Relaxed structures: P63/mmc Hf(10-11) on C2/c Cu6Sn5(001)

7 cells of Hf(10-11) on 3 of Cu6Sn5(001), with [10-1-2] along [100]; the film is strained by −2.5% and −4.5% in the plane and +3.0% along its normal. The learned potential PET-MAD placed the film on the substrate, for up to three pairs of terminations. DFT then relaxed up to 6 Å on each side of the interface, with the rest of the substrate held and the rest of the film rigid, and the same atoms of each slab alone.

The interface (Cu54Hf70Sn45), relaxed in r2SCAN+rVV10:
169
Lattice="9.1285 6.0363 0 -10.5517 6.0363 0 0 0 38.4" pbc="T T F"
Sn -4.973 3.799 6.58
Sn 1.587 3.799 6.58
Sn -2.404 9.835 6.58
Sn -1.757 4.57 6.949
Sn 4.803 4.57 6.949
Sn 0.812 10.607 6.949
Cu 1.847 1.244 7.038
Cu -2.145 7.28 7.038
Cu 4.415 7.28 7.038
Cu -4.096 5.966 7.839
Cu 2.464 5.966 7.839
Cu 9.024 5.966 7.839
Sn -2.298 1.528 7.96
Sn -6.29 7.565 7.96
Sn 0.27 7.565 7.96
Cu -6.163 4.874 8.77
Cu 0.397 4.874 8.77
Cu 6.957 4.874 8.77
Sn 0.672 2.216 9.183
Cu -8.369 6.075 9.225
Cu -1.809 6.075 9.225
Cu 4.751 6.075 9.225
Sn -3.319 8.252 9.183
Sn 3.241 8.252 9.183
Cu -1.57 3.558 9.626
Cu 4.99 3.558 9.626
Cu 0.998 9.594 9.626
Sn -3.92 4.69 10.197
Sn 2.64 4.69 10.197
Sn -1.352 10.727 10.197
Cu -3.434 2.066 10.504
Cu 3.126 2.066 10.504
Cu -0.865 8.103 10.504
Sn -6.945 5.513 11.318
Sn -0.385 5.513 11.318
Sn 6.175 5.513 11.318
Cu 1.225 0.81 11.568
Cu -2.767 6.846 11.568
Cu 3.793 6.846 11.568
Sn -1.146 2.176 11.855
Sn -5.138 8.213 11.855
Sn 1.422 8.213 11.855
Cu -4.651 5.568 12.624
Cu 1.909 5.568 12.624
Cu -2.083 11.604 12.624
Sn -4.178 2.922 12.951
Sn 2.382 2.922 12.951
Sn -1.61 8.958 12.951
Cu -6.555 4.127 13.541
Cu 0.005 4.127 13.541
Cu -3.986 10.164 13.541
Cu 0.27 1.588 13.997
Sn -8.841 5.446 13.997
Sn -2.281 5.446 13.997
Sn 4.279 5.446 13.997
Cu -3.721 7.624 13.997
Cu 2.839 7.624 13.997
Cu -1.963 2.826 14.452
Cu -5.954 8.862 14.452
Cu 0.606 8.862 14.452
Sn -5.741 6.179 15.034
Sn 0.789 6.224 15.008
Sn 7.33 6.206 15.055
Cu -1.492 7.728 15.32
Cu -7.983 7.647 15.384
Cu 5.111 7.725 15.412
Sn 0.324 3.109 16.096
Sn -3.75 9.194 16.132
Sn 2.828 9.178 16.096
Cu -9.906 6.389 16.371
Cu 3.188 6.444 16.409
Cu -3.414 6.521 16.43
Sn 3.52 3.694 16.712
Sn -0.425 9.737 16.744
Sn -3.022 3.835 16.759
Cu 1.266 5.208 17.362
Cu -5.219 5.189 17.483
Cu -2.71 11.214 17.486
Sn -1.031 6.717 17.653
Sn -7.391 6.651 17.847
Sn 5.411 6.827 17.899
Cu -0.907 4.104 18.283
Cu 1.858 10.03 18.436
Cu 5.813 4.016 18.456
Sn -0.403 1.38 18.639
Cu -0.318 11.316 18.807
Cu 3.625 5.127 18.877
Sn 2.03 7.217 18.997
Sn -4.542 7.39 18.992
Cu -2.965 5.255 19.323
Sn -4.921 3.344 19.441
Cu 3.815 2.779 19.451
Cu 0.048 8.862 19.521
Cu -2.421 2.648 19.644
Sn 1.192 4.142 19.737
Sn -2.386 9.714 19.751
Cu 1.979 1.379 20.035
Cu 6.63 5.994 20.009
Cu -1.011 6.692 20.184
Hf -4.996 9.625 21.399
Hf -8.874 5.193 21.522
Hf 3.777 6.136 21.453
Hf -0.049 1.775 21.62
Hf -1.558 4.417 21.61
Hf 2.117 8.779 21.573
Hf -3.291 7.014 21.679
Hf -6.326 6.907 21.821
Hf 2.602 3.429 22.063
Hf -4.499 4.348 22.069
Hf 0.868 6.093 22.093
Hf 6.204 7.708 22.136
Hf -0.888 8.636 22.161
Hf -2.639 11.223 22.29
Hf -6.93 4.658 23.985
Hf -8.614 7.199 24.036
Hf 0.23 3.777 24.105
Hf 5.57 5.48 24.129
Hf -1.486 6.343 24.128
Hf 3.89 8.111 24.06
Hf -3.208 8.916 24.161
Hf -6.17 8.784 24.419
Hf -2.747 3.662 24.516
Hf 2.653 5.394 24.494
Hf -4.503 6.235 24.512
Hf 0.96 8 24.53
Hf -1.053 1.1 24.57
Hf -0.733 10.569 24.563
Hf 2.109 3.161 26.607
Hf -5.021 4.024 26.607
Hf 0.398 5.748 26.607
Hf -6.732 6.611 26.607
Hf 5.818 7.473 26.607
Hf -1.313 8.335 26.607
Hf -3.023 10.922 26.607
Hf -0.877 3.045 26.954
Hf 4.543 4.769 26.954
Hf -2.588 5.631 26.954
Hf -9.718 6.494 26.954
Hf 2.832 7.356 26.954
Hf -4.298 8.219 26.954
Hf 1.121 9.943 26.954
Hf -3.155 3.396 29.077
Hf 2.264 5.121 29.077
Hf -4.866 5.983 29.077
Hf 7.684 6.845 29.077
Hf 0.554 7.708 29.077
Hf -6.577 8.57 29.077
Hf -1.157 10.295 29.077
Hf 0.994 2.42 29.532
Hf -0.717 5.007 29.532
Hf -7.847 5.869 29.532
Hf 4.703 6.732 29.532
Hf -2.428 7.594 29.532
Hf 2.992 9.319 29.532
Hf -4.138 10.181 29.532
Hf -1.355 2.724 31.497
Hf 4.064 4.449 31.497
Hf -3.066 5.311 31.497
Hf -10.196 6.174 31.497
Hf 2.354 7.036 31.497
Hf -4.777 7.899 31.497
Hf 0.643 9.623 31.497
Hf -4.296 2.64 31.87
Hf 1.124 4.365 31.87
Hf -6.006 5.227 31.87
Hf 6.543 6.089 31.87
Hf -0.587 6.952 31.87
Hf -7.717 7.814 31.87
Hf -2.298 9.539 31.87

The strained slab of P63/mmc Hf(10-11) alone (Hf70), relaxed in r2SCAN+rVV10:
70
Lattice="9.1285 6.0363 0 -10.5517 6.0363 0 0 0 24" pbc="T T F"
Hf 0.034 1.793 6.884
Hf -1.677 4.38 6.884
Hf -8.807 5.242 6.884
Hf 3.743 6.105 6.884
Hf -3.388 6.967 6.884
Hf 2.032 8.692 6.884
Hf -5.098 9.554 6.884
Hf -2.904 1.707 7.291
Hf 2.516 3.432 7.291
Hf -4.614 4.294 7.291
Hf 0.805 6.019 7.291
Hf -6.325 6.881 7.291
Hf -0.905 8.606 7.291
Hf -2.616 11.193 7.291
Hf 0.176 3.747 9.296
Hf -6.954 4.609 9.296
Hf 5.596 5.471 9.296
Hf -1.535 6.334 9.296
Hf -8.665 7.196 9.296
Hf 3.885 8.058 9.296
Hf -3.245 8.921 9.296
Hf -1.08 1.055 9.705
Hf -2.791 3.642 9.705
Hf 2.629 5.366 9.705
Hf -4.502 6.229 9.705
Hf 0.918 7.953 9.705
Hf -6.212 8.816 9.705
Hf -0.793 10.54 9.705
Hf 2.087 3.145 11.823
Hf -5.043 4.007 11.823
Hf 0.377 5.732 11.823
Hf -6.754 6.594 11.823
Hf 5.796 7.456 11.823
Hf -1.334 8.319 11.823
Hf -3.045 10.906 11.823
Hf -0.898 3.028 12.171
Hf 4.521 4.752 12.171
Hf -2.609 5.615 12.171
Hf -9.739 6.477 12.171
Hf 2.81 7.34 12.171
Hf -4.32 8.202 12.171
Hf 1.1 9.927 12.171
Hf -3.177 3.379 14.293
Hf 2.243 5.104 14.293
Hf -4.887 5.966 14.293
Hf 7.662 6.829 14.293
Hf 0.532 7.691 14.293
Hf -6.598 8.553 14.293
Hf -1.179 10.278 14.293
Hf 0.972 2.403 14.749
Hf -0.738 4.99 14.749
Hf -7.869 5.853 14.749
Hf 4.681 6.715 14.749
Hf -2.449 7.577 14.749
Hf 2.97 9.302 14.749
Hf -4.16 10.164 14.749
Hf -1.377 2.708 16.714
Hf 4.043 4.432 16.714
Hf -3.087 5.295 16.714
Hf -10.218 6.157 16.714
Hf 2.332 7.019 16.714
Hf -4.798 7.882 16.714
Hf 0.621 9.607 16.714
Hf -4.317 2.623 17.087
Hf 1.102 4.348 17.087
Hf -6.028 5.21 17.087
Hf 6.522 6.073 17.087
Hf -0.608 6.935 17.087
Hf -7.739 7.797 17.087
Hf -2.319 9.522 17.087

The interface (Cu54Hf70Sn45), relaxed in r2SCAN+rVV10:
169
Lattice="9.1285 6.0363 0 -10.5517 6.0363 0 0 0 38.4" pbc="T T F"
Sn -2.163 1.266 6.505
Sn -6.155 7.302 6.505
Sn 0.405 7.302 6.505
Cu -6.232 4.803 7.131
Cu 0.328 4.803 7.131
Cu 6.888 4.803 7.131
Sn 0.758 2.23 7.351
Sn -3.234 8.266 7.351
Sn 3.326 8.266 7.351
Cu -8.357 6.105 7.456
Cu -1.796 6.104 7.456
Cu 4.763 6.104 7.456
Cu -1.623 3.542 7.816
Cu 4.937 3.542 7.816
Cu 0.946 9.578 7.816
Sn -3.926 4.811 8.235
Sn 2.634 4.811 8.235
Sn -1.358 10.848 8.235
Cu -3.457 2.123 8.78
Cu 3.103 2.123 8.78
Cu -0.889 8.159 8.78
Sn -6.994 5.542 9.588
Sn -0.434 5.542 9.588
Sn 6.126 5.542 9.588
Cu 1.204 0.843 9.809
Cu -2.787 6.88 9.809
Cu 3.773 6.88 9.809
Sn -1.115 2.159 10.022
Sn -5.107 8.196 10.022
Sn 1.453 8.196 10.022
Cu -4.653 5.558 10.807
Cu 1.907 5.558 10.807
Cu -2.085 11.595 10.807
Sn -4.183 2.969 11.157
Sn 2.377 2.969 11.157
Sn -1.614 9.005 11.157
Cu -6.555 4.127 11.747
Cu 0.005 4.127 11.747
Cu -3.986 10.164 11.747
Cu 0.27 1.588 12.202
Sn -8.841 5.446 12.202
Sn -2.281 5.446 12.202
Sn 4.279 5.446 12.202
Cu -3.721 7.624 12.202
Cu 2.839 7.624 12.202
Cu -1.963 2.826 12.658
Cu -5.954 8.862 12.658
Cu 0.606 8.862 12.658
Sn -5.775 6.204 13.247
Sn 0.785 6.204 13.247
Sn 7.345 6.204 13.247
Cu -8.025 7.674 13.574
Cu -1.465 7.674 13.574
Cu 5.095 7.674 13.574
Sn 0.283 3.122 14.343
Sn -3.708 9.158 14.343
Sn 2.852 9.158 14.343
Cu 0.612 0.405 14.631
Cu -3.379 6.441 14.631
Cu 3.181 6.441 14.631
Sn -3.09 3.736 14.924
Sn 3.498 3.709 14.897
Sn -0.494 9.765 14.882
Cu -5.308 5.162 15.708
Cu 1.272 5.171 15.736
Cu 7.792 5.225 15.669
Sn -0.957 6.644 15.965
Sn -7.55 6.723 16.042
Sn 5.596 6.732 16.026
Cu 5.707 4.059 16.511
Cu -0.831 4.019 16.567
Cu 1.794 10.174 16.74
Cu 3.536 5.326 16.931
Sn -4.498 7.417 16.892
Sn 2.041 7.487 16.944
Sn -0.525 1.396 17.006
Cu -0.491 11.334 16.976
Cu -3.059 5.249 17.121
Cu -0.217 8.812 17.351
Cu -2.781 2.786 17.51
Cu 3.743 2.804 17.461
Sn -2.632 9.905 18.009
Sn 1.322 3.696 18.18
Cu -2.03 7.3 18.315
Cu 4.499 7.512 18.341
Sn -5.235 4.1 18.616
Sn -1.642 4.515 19.234
Sn -8.457 5.046 19.247
Cu 0.536 1.233 19.524
Sn 3.8 5.318 19.477
Cu -3.761 6.239 19.528
Sn -5.11 8.735 19.468
Cu 2.459 7.926 19.62
Sn -2.266 1.349 19.735
Sn -0.159 8.139 19.858
Cu 2.819 2.458 19.951
Cu 1.152 5.653 20.139
Cu -6.176 6.348 20.15
Cu -2.053 11.097 20.19
Hf 0.423 3.269 21.447
Hf -2.929 8.422 21.48
Hf -6.704 4.013 21.56
Hf 5.948 4.904 21.616
Hf 4.257 7.506 21.618
Hf -1.283 5.928 21.712
Hf -8.457 6.652 21.784
Hf -2.495 3.214 22.15
Hf -4.254 5.717 22.117
Hf -0.81 0.637 22.23
Hf 2.911 4.799 22.221
Hf 1.293 7.399 22.244
Hf -5.969 8.274 22.244
Hf -0.533 10.018 22.204
Hf -4.868 3.434 24.091
Hf 2.252 2.576 24.184
Hf 0.555 5.17 24.167
Hf -6.544 6.017 24.173
Hf 5.993 6.914 24.175
Hf -1.133 7.76 24.208
Hf -2.872 10.348 24.182
Hf -4.09 7.651 24.548
Hf -0.697 2.504 24.59
Hf 4.727 4.201 24.602
Hf -2.434 5.059 24.606
Hf 3.03 6.781 24.618
Hf 1.314 9.383 24.6
Hf -9.553 5.919 24.65
Hf -2.954 2.839 26.688
Hf 2.465 4.564 26.688
Hf -4.665 5.426 26.688
Hf 7.885 6.288 26.688
Hf 0.754 7.151 26.688
Hf -6.376 8.013 26.688
Hf -0.956 9.738 26.688
Hf 1.19 1.86 27.035
Hf -0.521 4.447 27.035
Hf -7.651 5.309 27.035
Hf 4.899 6.171 27.035
Hf -2.231 7.034 27.035
Hf 3.188 8.758 27.035
Hf -3.942 9.621 27.035
Hf -1.088 2.211 29.158
Hf 4.331 3.936 29.158
Hf -2.799 4.798 29.158
Hf 2.621 6.523 29.158
Hf -4.51 7.385 29.158
Hf 0.91 9.11 29.158
Hf -0.801 11.697 29.158
Hf 1.35 3.822 29.614
Hf -5.78 4.685 29.614
Hf 6.77 5.547 29.614
Hf -0.361 6.409 29.614
Hf -7.491 7.272 29.614
Hf 5.059 8.134 29.614
Hf -2.071 8.996 29.614
Hf 0.712 1.54 31.578
Hf -0.999 4.127 31.578
Hf -8.129 4.989 31.578
Hf 4.421 5.851 31.578
Hf -2.71 6.714 31.578
Hf 2.71 8.438 31.578
Hf -4.42 9.301 31.578
Hf -2.229 1.455 31.951
Hf 3.191 3.18 31.951
Hf -3.939 4.042 31.951
Hf 1.48 5.767 31.951
Hf -5.65 6.629 31.951
Hf -0.231 8.354 31.951
Hf -1.941 10.941 31.951

The interface (Cu54Hf70Sn45), relaxed in r2SCAN+rVV10:
169
Lattice="9.1285 6.0363 0 -10.5517 6.0363 0 0 0 38.4" pbc="T T F"
Cu -0.145 0.147 6.612
Sn -2.39 1.441 6.553
Cu -4.137 6.183 6.612
Cu 2.423 6.183 6.612
Sn -6.382 7.477 6.553
Sn 0.178 7.477 6.553
Cu -6.157 4.924 7.317
Cu 0.403 4.924 7.317
Cu 6.963 4.924 7.317
Sn 0.806 2.334 7.577
Cu -8.387 6.09 7.64
Cu -1.827 6.09 7.64
Cu 4.733 6.09 7.64
Sn -3.185 8.371 7.577
Sn 3.375 8.371 7.577
Cu -1.545 3.541 8.027
Cu 5.015 3.541 8.027
Cu 1.023 9.578 8.027
Sn -3.863 4.676 8.657
Sn 2.697 4.676 8.657
Sn -1.294 10.713 8.657
Cu -3.417 2.069 9.013
Cu -7.409 8.105 9.013
Cu -0.849 8.105 9.013
Sn -6.997 5.519 9.784
Sn -0.437 5.519 9.784
Sn 6.123 5.519 9.784
Cu 1.203 0.836 10.033
Cu -2.789 6.873 10.033
Cu 3.772 6.873 10.033
Sn -1.097 2.166 10.264
Sn -5.088 8.202 10.264
Sn 1.472 8.202 10.264
Cu -4.663 5.558 11.073
Cu 1.897 5.558 11.073
Cu -2.095 11.594 11.073
Sn -4.178 2.922 11.401
Sn 2.382 2.922 11.401
Sn -1.61 8.958 11.401
Cu -6.555 4.127 11.991
Cu 0.005 4.127 11.991
Cu -3.986 10.164 11.991
Cu 0.27 1.588 12.446
Sn -8.841 5.446 12.446
Sn -2.281 5.446 12.446
Sn 4.279 5.446 12.446
Cu -3.721 7.624 12.446
Cu 2.839 7.624 12.446
Cu -1.963 2.826 12.902
Cu -5.954 8.862 12.902
Cu 0.606 8.862 12.902
Sn -5.775 6.204 13.492
Sn 0.785 6.204 13.492
Sn 7.345 6.204 13.492
Cu -8.025 7.674 13.819
Cu -1.465 7.674 13.819
Cu 5.095 7.674 13.819
Sn 0.283 3.122 14.587
Sn -3.708 9.158 14.587
Sn 2.852 9.158 14.587
Cu -9.977 6.414 14.837
Cu -3.378 6.398 14.818
Cu 3.166 6.409 14.867
Sn -3.054 3.678 15.121
Sn 3.47 3.731 15.15
Sn -0.521 9.779 15.108
Cu -5.318 5.201 15.967
Cu 1.289 5.171 16.021
Cu 7.762 5.197 15.996
Sn -0.952 6.603 16.164
Sn -7.583 6.655 16.205
Sn 5.498 6.66 16.303
Cu 1.753 10.04 16.814
Cu -0.761 4.035 16.93
Cu 5.693 4.056 16.905
Cu -3.056 5.251 17.137
Sn -0.465 1.423 17.201
Sn -4.497 7.465 17.154
Sn 2.186 7.465 17.304
Cu -0.521 11.28 17.287
Cu 3.432 5.216 17.433
Cu -0.294 8.748 17.53
Cu -2.788 2.738 17.646
Cu 3.646 2.762 17.647
Sn -5.114 4.045 18.509
Cu -2.189 7.264 18.523
Cu 1.767 1.337 18.583
Sn -2.549 9.93 18.596
Sn 1.274 3.998 18.827
Cu 4.521 7.432 18.837
Sn 0.973 10.473 19.317
Sn -2.038 4.773 19.435
Sn -6.42 7.067 19.546
Sn 4.648 4.439 19.602
Sn 0.17 7.354 19.624
Sn 7.016 7.233 19.68
Cu -4.054 8.058 19.91
Cu -1.223 11.949 19.852
Cu 2.599 6.444 19.95
Hf 1.61 2.192 21.433
Hf 3.48 9.124 21.352
Hf -3.505 10.206 21.516
Hf -0.056 4.824 21.612
Hf -1.934 7.465 21.634
Hf -4.361 5.77 21.684
Hf 5.109 6.59 21.733
Hf -7.275 5.668 21.871
Hf -2.61 3.218 21.963
Hf -0.587 10.096 21.957
Hf -5.921 8.474 22.085
Hf -0.857 0.672 22.223
Hf 2.791 4.866 22.154
Hf 1.194 7.47 22.258
Hf -2.01 5.471 24.031
Hf -0.265 2.925 24.071
Hf 5.166 4.627 24.148
Hf -3.682 8.031 24.106
Hf -9.107 6.303 24.158
Hf 3.467 7.203 24.194
Hf 1.7 9.796 24.151
Hf -4.448 3.902 24.369
Hf 2.72 2.956 24.497
Hf 6.426 7.343 24.535
Hf -0.749 8.165 24.529
Hf -2.399 10.707 24.528
Hf 0.981 5.562 24.578
Hf -6.099 6.436 24.564
Hf -0.456 0.905 26.626
Hf -2.166 3.492 26.626
Hf 3.253 5.217 26.626
Hf -3.877 6.079 26.626
Hf 1.543 7.804 26.626
Hf -5.588 8.666 26.626
Hf -0.168 10.391 26.626
Hf 0.821 3.607 26.973
Hf -6.309 4.469 26.973
Hf 6.24 5.331 26.973
Hf -0.89 6.194 26.973
Hf -8.02 7.056 26.973
Hf 4.53 7.918 26.973
Hf -2.6 8.781 26.973
Hf -2.319 1.529 29.096
Hf 3.1 3.254 29.096
Hf -4.03 4.116 29.096
Hf 1.389 5.841 29.096
Hf -5.741 6.703 29.096
Hf -0.321 8.428 29.096
Hf -2.032 11.015 29.096
Hf 0.663 1.641 29.552
Hf -1.047 4.228 29.552
Hf -8.178 5.09 29.552
Hf 4.372 5.952 29.552
Hf -2.758 6.815 29.552
Hf 2.661 8.54 29.552
Hf -4.469 9.402 29.552
Hf 1.303 3.922 31.517
Hf -5.828 4.784 31.517
Hf 6.722 5.646 31.517
Hf -0.408 6.509 31.517
Hf -7.538 7.371 31.517
Hf 5.012 8.233 31.517
Hf -2.119 9.096 31.517
Hf -1.177 2.283 31.89
Hf 4.242 4.007 31.89
Hf -2.888 4.87 31.89
Hf -10.018 5.732 31.89
Hf 2.532 6.594 31.89
Hf -4.599 7.457 31.89
Hf 0.821 9.181 31.89
